Relaxed structures from a DFT study of the aqueous equilibrium [Hf(H2O)8]⁴⁺ ⇌ [Hf(OH)(H2O)7]³⁺ + H⁺

They can include metastable forms and fragments. Learned potentials proposed many of the starting structures.

A dissolved species (16 H, 1 Hf and 8 O atoms, charge +4, singlet), relaxed in B3LYP-D4 in a continuum of water:
25
pbc="F F F"
Hf 0.007 -0.016 0.01
O 0.261 2.165 0.25
O -0.993 -1.825 0.837
O 0.669 -0.095 2.115
O 2.227 0.139 0.084
O -1.73 -0.164 -1.343
O 0.73 -1.803 -1.076
O 0.671 0.84 -1.959
O -1.814 0.701 1.112
H -0.117 2.642 1.009
H 1.1 2.601 0.017
H -1.661 -1.733 1.54
H -0.483 -2.634 1.017
H 0.094 -0.43 2.824
H 1.209 0.625 2.487
H 2.728 0.265 -0.74
H 2.748 -0.449 0.66
H -1.632 -0.238 -2.307
H -2.531 -0.655 -1.088
H 1.555 -1.792 -1.593
H 0.106 -2.402 -1.523
H 0.746 0.261 -2.738
H 0.303 1.687 -2.267
H -2.463 1.265 0.654
H -1.729 1.043 2.019

A dissolved species (18 H, 1 Hf and 9 O atoms, charge +4, singlet), relaxed in B3LYP-D4 in a continuum of water:
28
pbc="F F F"
Hf 0 -0.009 -0.01
O 1.734 1.267 0.661
O 0.37 1.248 -1.844
O -1.025 1.916 0.551
O -1.728 -1.085 0.969
O -0.371 -1.707 -1.446
O -1.938 0.345 -1.228
O -0.003 0.228 2.284
O 1.93 -0.67 -1.113
O 1.056 -1.714 1.02
H 1.573 2.143 1.054
H 2.513 1.354 0.087
H 1.101 1.889 -1.863
H -0.409 1.678 -2.236
H -1.191 2.595 -0.126
H -0.776 2.384 1.366
H -1.557 -1.749 1.66
H -2.463 -1.422 0.43
H -1.084 -2.351 -1.3
H 0.417 -2.197 -1.739
H -2.215 -0.297 -1.903
H -2.742 0.676 -0.794
H -0.83 0.403 2.765
H 0.707 0.704 2.745
H 2.711 -0.954 -0.608
H 2.246 -0.213 -1.91
H 0.821 -1.883 1.949
H 1.152 -2.575 0.579

A dissolved species (16 H, 1 Hf and 8 O atoms, charge +4, singlet), relaxed in B3LYP-D4 in a continuum of water:
25
pbc="F F F"
Hf 0.004 -0.006 0.002
O 1.684 0.035 1.449
O -0.924 -2.011 -0.116
O 1.274 1.456 -1.064
O 1.629 -1.339 -0.727
O -0.91 -0.506 1.97
O -2.08 0.648 -0.35
O -0.311 1.939 1.054
O -0.338 -0.255 -2.194
H -2.614 0.294 -1.082
H 2.112 -1.925 -0.119
H -0.4 0.525 -2.772
H 2.561 0.35 1.166
H -0.83 -1.4 2.347
H -0.858 2.633 0.647
H 1.917 1.171 -1.737
H -1.881 -2.12 0.03
H 1.556 0.309 2.373
H -0.985 -0.907 -2.518
H -2.68 0.82 0.396
H -0.895 0.131 2.706
H 1.636 2.244 -0.623
H 1.552 -1.794 -1.583
H -0.647 -2.674 -0.771
H 0.424 2.38 1.515

A dissolved species (16 H, 1 Hf and 8 O atoms, charge +4, singlet), relaxed in B3LYP-D4 in a continuum of water:
25
pbc="F F F"
Hf 0.04 0 0.031
O -1.22 1.735 -0.482
O -0.741 -1.782 -1.013
O -1.974 -0.426 0.907
O 0.512 -1.477 1.612
O 1.655 1.513 0.063
O 1.871 -1.12 -0.562
O -0.073 1.145 1.935
O 0.371 0.401 -2.145
H -1.548 1.92 -1.379
H -1.806 2.178 0.156
H -1.69 -1.964 -1.12
H -0.264 -2.219 -1.74
H -2.171 -1.304 1.279
H -2.783 -0.102 0.474
H 0.137 -1.403 2.507
H 0.58 -2.424 1.398
H 2.42 1.453 -0.535
H 1.446 2.457 0.18
H 2.312 -0.905 -1.402
H 2.558 -1.358 0.085
H -0.777 0.949 2.578
H 0.724 1.4 2.432
H -0.239 0.05 -2.817
H 0.659 1.282 -2.442

A dissolved species with 12 outer waters (40 H, 1 Hf and 20 O atoms, charge +4, singlet), relaxed in B3LYP-D4 in a continuum of water:
61
pbc="F F F"
Hf -0.281 0.189 -0.512
O -1.734 1.656 -1.243
O -0.775 -1.466 -1.885
O -2.365 -0.612 -0.005
O 0.085 -1.385 0.927
O 1.14 1.849 -0.207
O 1.727 -0.647 -0.979
O -0.77 1.208 1.377
O 0.363 0.857 -2.636
H -1.432 2.434 -1.782
H -2.612 1.839 -0.812
H -1.615 -1.9 -1.665
H -0.125 -2.183 -2.173
H -2.479 -1.017 0.896
H -3.128 0.001 -0.105
H -0.062 -1.349 1.914
H 0.288 -2.329 0.666
H 1.957 1.876 -0.765
H 0.822 2.785 -0.092
H 2.386 -0.064 -1.42
H 2.231 -1.306 -0.43
H -1.672 1.227 1.798
H -0.108 1.273 2.112
H -0.096 0.379 -3.345
H 0.24 1.819 -2.819
O 3.147 -2.574 0.191
H 2.432 -3.205 0.429
H 3.702 -2.467 0.978
O -3.184 1.264 2.552
H -3.272 1.715 3.406
H -3.258 0.296 2.731
O -0.395 3.484 -2.621
H -0.073 4.029 -1.867
H -0.712 4.095 -3.304
O -2.841 -1.424 2.535
H -1.999 -1.499 3.04
H -3.385 -2.189 2.777
O 3.31 1.435 -1.771
H 4.208 1.555 -1.424
H 3.327 1.792 -2.674
O 0.368 4.413 -0.139
H 1.069 5.053 0.064
H -0.387 4.672 0.415
O 0.807 -3.449 -2.498
H 1.786 -3.308 -2.62
H 0.516 -4.033 -3.216
O -0.291 -1.272 3.546
H 0.188 -1.931 4.072
H 0.122 -0.4 3.744
O -4.037 1.577 0.015
H -4.936 1.838 -0.233
H -3.957 1.643 0.996
O 0.729 -3.85 0.21
H 0.274 -4.625 0.573
H 0.662 -3.907 -0.774
O 0.836 1.241 3.54
H 1.801 1.257 3.428
H 0.64 1.935 4.19
O 3.482 -3.103 -2.536
H 3.774 -2.297 -2.99
H 3.563 -2.898 -1.578

A dissolved species with 12 outer waters (40 H, 1 Hf and 20 O atoms, charge +4, singlet), relaxed in B3LYP-D4 in a continuum of water:
61
pbc="F F F"
Hf 0.569 0.083 0.362
O -0.945 1.635 0.135
O 0.054 -1.754 -0.691
O -1.237 -0.704 1.376
O 1.442 -1.344 1.824
O 1.945 1.823 0.321
O 2.539 -0.711 -0.451
O 0.507 1.149 2.372
O 0.563 0.62 -1.792
H -1.604 1.675 -0.614
H -1.212 2.282 0.835
H -0.878 -2.023 -0.927
H 0.692 -2.36 -1.143
H -1.239 -1.682 1.597
H -2.117 -0.503 0.959
H 1.081 -1.31 2.743
H 1.501 -2.31 1.568
H 2.618 1.841 -0.403
H 1.549 2.742 0.376
H 3.052 -0.099 -1.038
H 3.164 -1.047 0.212
H 0.315 0.583 3.162
H 1.296 1.671 2.592
H -0.138 0.199 -2.358
H 0.555 1.598 -2.006
O -1.502 -0.352 -3.236
H -1.877 -1.159 -2.812
H -1.473 -0.522 -4.19
O 0.806 4.214 0.309
H 0.018 4.189 0.898
H 1.315 5.001 0.557
O 0.28 -0.8 4.219
H -0.577 -1.214 4.413
H 0.76 -0.775 5.062
O -1.458 3.667 1.819
H -2.271 4.182 1.694
H -1.377 3.536 2.777
O -3.582 -0.358 0.085
H -4.446 -0.307 0.519
H -3.526 0.405 -0.536
O -2.791 1.529 -1.75
H -3.174 2.311 -2.175
H -2.416 0.962 -2.465
O 0.477 3.232 -2.313
H 1.204 3.56 -2.864
H 0.582 3.689 -1.45
O 3.717 1.376 -1.689
H 4.67 1.538 -1.6
H 3.487 1.63 -2.597
O -2.418 -2.258 -1.478
H -3.01 -1.72 -0.899
H -2.808 -3.143 -1.543
O 1.735 -3.637 -1.609
H 1.392 -4.309 -2.22
H 2.599 -3.377 -1.965
O 1.41 -3.903 1.137
H 1.608 -3.966 0.175
H 1.993 -4.536 1.582
O -1.201 -3.299 1.983
H -1.875 -3.79 1.489
H -0.34 -3.645 1.659

A dissolved species with 12 outer waters (40 H, 1 Hf and 20 O atoms, charge +4, singlet), relaxed in B3LYP-D4 in a continuum of water:
61
pbc="F F F"
Hf 0.501 0.189 0.453
O -0.874 1.784 -0.145
O 0.203 -1.749 -0.503
O -1.494 -0.502 1.087
O 1.145 -1.087 2.145
O 1.872 1.925 0.674
O 2.608 -0.623 0.047
O -0.017 1.331 2.379
O 0.906 0.55 -1.677
H -1.315 1.75 -1.039
H -1.563 2.12 0.496
H -0.652 -2.019 -0.939
H 0.91 -2.396 -0.748
H -1.56 -1.403 1.507
H -2.264 -0.386 0.466
H 0.629 -0.99 2.986
H 1.219 -2.074 1.991
H 2.721 1.876 0.164
H 1.499 2.827 0.477
H 3.189 -0.029 -0.487
H 3.118 -0.87 0.835
H -0.412 0.783 3.096
H 0.719 1.823 2.777
H 0.33 0.129 -2.372
H 1.188 1.449 -2.001
O -1.51 -2.814 2.422
H -2.238 -3.449 2.351
H -0.69 -3.303 2.186
O -0.778 -0.485 -3.479
H -0.514 -0.735 -4.377
H -1.229 -1.266 -3.08
O -2.029 -2.278 -1.828
H -2.731 -1.703 -1.441
H -2.408 -3.164 -1.93
O -2.268 1.524 -2.4
H -1.789 0.905 -3
H -2.581 2.264 -2.942
O 1.893 2.914 -2.412
H 1.727 3.302 -3.284
H 1.576 3.568 -1.748
O -0.673 -0.725 4.101
H -0.529 -0.854 5.051
H -1.17 -1.507 3.778
O 1.082 -3.715 1.786
H 1.43 -3.899 0.883
H 1.589 -4.276 2.393
O 1.958 -3.746 -0.856
H 2.897 -3.556 -1.013
H 1.728 -4.453 -1.48
O 3.877 1.507 -1.085
H 4.793 1.822 -1.041
H 3.415 2.052 -1.759
O 1.033 4.327 -0.173
H 0.083 4.51 -0.098
H 1.48 5.125 0.153
O -3.471 -0.262 -0.7
H -4.407 -0.161 -0.469
H -3.248 0.467 -1.327
O -2.776 2.758 1.437
H -2.541 2.672 2.374
H -3.584 2.228 1.339

A dissolved species with 12 outer waters (40 H, 1 Hf and 20 O atoms, charge +4, singlet), relaxed in B3LYP-D4 in a continuum of water:
61
pbc="F F F"
Hf 0.542 0.077 0.416
O -0.809 1.703 -0.112
O 0.001 -1.819 -0.508
O -1.417 -0.483 1.292
O 1.153 -1.247 2.096
O 2.048 1.713 0.374
O 2.521 -0.924 -0.093
O 0.354 1.338 2.306
O 0.81 0.393 -1.758
H -1.374 1.718 -0.934
H -1.08 2.446 0.483
H -0.918 -2.046 -0.823
H 0.634 -2.511 -0.825
H -1.517 -1.432 1.599
H -2.229 -0.266 0.761
H 0.703 -1.098 2.964
H 1.166 -2.236 1.942
H 2.802 1.606 -0.256
H 1.726 2.657 0.284
H 3.139 -0.408 -0.67
H 3.041 -1.228 0.668
H 0.045 0.866 3.12
H 1.154 1.827 2.555
H 0.144 -0.032 -2.361
H 0.917 1.341 -2.067
O -1.299 3.941 1.291
H -1.304 3.906 2.261
H -2.063 4.487 1.046
O 0.992 -3.856 1.66
H 1.282 -4.033 0.736
H 1.469 -4.483 2.225
O -1.156 -0.572 -3.336
H -1.037 -0.842 -4.259
H -1.635 -1.303 -2.881
O -2.434 1.537 -2.187
H -2.033 0.874 -2.799
H -2.72 2.29 -2.726
O 1.131 2.914 -2.548
H 1.07 3.468 -1.738
H 0.402 3.21 -3.114
O -2.402 -2.227 -1.526
H -3.009 -1.594 -1.073
H -2.853 -3.084 -1.56
O -1.639 -3 2.132
H -0.774 -3.429 1.945
H -2.287 -3.497 1.609
O -3.571 -0.101 -0.292
H -3.381 0.588 -0.97
H -4.471 0.06 0.029
O 1.129 4.166 -0.037
H 0.288 4.265 0.465
H 1.676 4.936 0.183
O 1.608 -3.902 -1.047
H 1.268 -4.612 -1.614
H 2.522 -3.751 -1.337
O -0.199 -0.398 4.293
H 0.206 -0.31 5.171
H -1.099 -0.728 4.447
O 3.982 0.943 -1.374
H 4.934 1.043 -1.211
H 3.852 1.135 -2.316

A dissolved species with 12 outer waters (40 H, 1 Hf and 20 O atoms, charge +4, singlet), relaxed in B3LYP-D4 in a continuum of water:
61
pbc="F F F"
Hf 0.801 0.069 0.264
O -0.529 1.72 -0.267
O 0.342 -1.835 -0.807
O -1.2 -0.567 0.929
O 1.296 -1.358 1.892
O 2.328 1.69 0.379
O 2.827 -0.819 -0.171
O 0.526 1.23 2.139
O 1.155 0.48 -1.882
H -1.061 1.774 -1.107
H -0.807 2.445 0.347
H -0.577 -2.006 -1.175
H 0.97 -2.138 -1.482
H -1.333 -1.503 1.244
H -1.994 -0.322 0.381
H 0.761 -1.347 2.729
H 1.345 -2.319 1.639
H 3.118 1.565 -0.17
H 2.046 2.651 0.302
H 3.038 -1.159 -1.093
H 3.22 -1.435 0.467
H -0.211 1.096 2.819
H 1.302 1.585 2.599
H 0.516 0.101 -2.544
H 1.287 1.443 -2.132
O -1.436 -3.063 1.895
H -2.202 -3.635 1.736
H -0.639 -3.571 1.62
O -2.008 -2.148 -1.943
H -2.652 -1.544 -1.501
H -2.437 -3.013 -2.029
O -1.021 3.891 1.24
H -1.066 3.791 2.205
H -1.757 4.478 1.004
O -2.07 1.65 -2.423
H -2.344 2.426 -2.934
H -1.634 1.025 -3.051
O 1.117 -3.991 1.322
H 1.353 -4.282 0.426
H 1.541 -4.625 1.922
O -0.377 -1.697 4.005
H -0.904 -2.318 3.45
H -0.093 -2.197 4.786
O 1.465 4.155 0.04
H 0.603 4.229 0.511
H 2.003 4.91 0.323
O -3.279 -0.094 -0.692
H -3.061 0.634 -1.32
H -4.191 0.048 -0.396
O 1.525 3.034 -2.53
H 0.813 3.36 -3.101
H 1.445 3.55 -1.697
O -0.712 -0.389 -3.615
H -1.201 -1.15 -3.226
H -0.538 -0.609 -4.543
O -1.271 0.859 3.977
H -1.096 -0.104 4.11
H -2.189 0.919 3.669
O 3.31 -1.669 -2.618
H 3.22 -2.627 -2.752
H 2.618 -1.271 -3.171

A dissolved species with 12 outer waters (40 H, 1 Hf and 20 O atoms, charge +4, singlet), relaxed in B3LYP-D4 in a continuum of water:
61
pbc="F F F"
Hf 0.075 0.161 -0.038
O -1.168 1.982 -0.596
O -0.53 -1.581 -1.211
O -2.052 -0.303 0.405
O 0.369 -1.372 1.52
O 1.641 1.699 0.243
O 2.028 -0.872 -0.392
O -0.253 1.19 1.94
O 0.559 0.668 -2.177
H -1.598 1.845 -1.48
H -1.903 2.186 0.036
H -1.394 -1.613 -1.7
H 0.044 -2.34 -1.487
H -2.286 -1.191 0.798
H -2.619 0.391 0.814
H -0.195 -1.261 2.329
H 0.296 -2.337 1.269
H 2.479 1.565 -0.276
H 1.373 2.645 0.098
H 2.617 -0.414 -1.029
H 2.578 -0.934 0.452
H -0.877 0.72 2.534
H 0.594 1.268 2.462
H -0.266 0.734 -2.718
H 1.075 1.495 -2.384
O -3.239 2.018 1.157
H -4.127 2.266 0.856
H -3.149 2.387 2.05
O 1.973 2.884 -2.757
H 1.85 3.276 -3.636
H 1.607 3.528 -2.11
O -2.843 -1.468 -2.569
H -2.941 -2.057 -3.335
H -3.644 -1.604 -2.037
O -2.542 -2.652 1.548
H -1.797 -3.242 1.296
H -3.357 -3.137 1.348
O 0.875 -3.808 -1.681
H 1.839 -3.741 -1.772
H 0.587 -4.398 -2.396
O 3.494 -0.767 1.797
H 3.021 -0.126 2.374
H 3.565 -1.579 2.322
O -0.112 -3.911 0.912
H 0.27 -4.604 1.473
H 0.242 -4.062 0.006
O -1.453 -0.877 3.439
H -1.344 -1.115 4.372
H -2.067 -1.536 3.054
O -1.968 1.11 -3.021
H -2.423 0.238 -2.96
H -2.301 1.55 -3.818
O 2.067 1.159 3.301
H 1.955 0.928 4.238
H 2.555 1.999 3.308
O 0.742 4.073 -0.586
H -0.157 3.693 -0.631
H 0.663 4.93 -0.14
O 3.65 1.152 -1.446
H 4.583 1.345 -1.273
H 3.337 1.816 -2.099
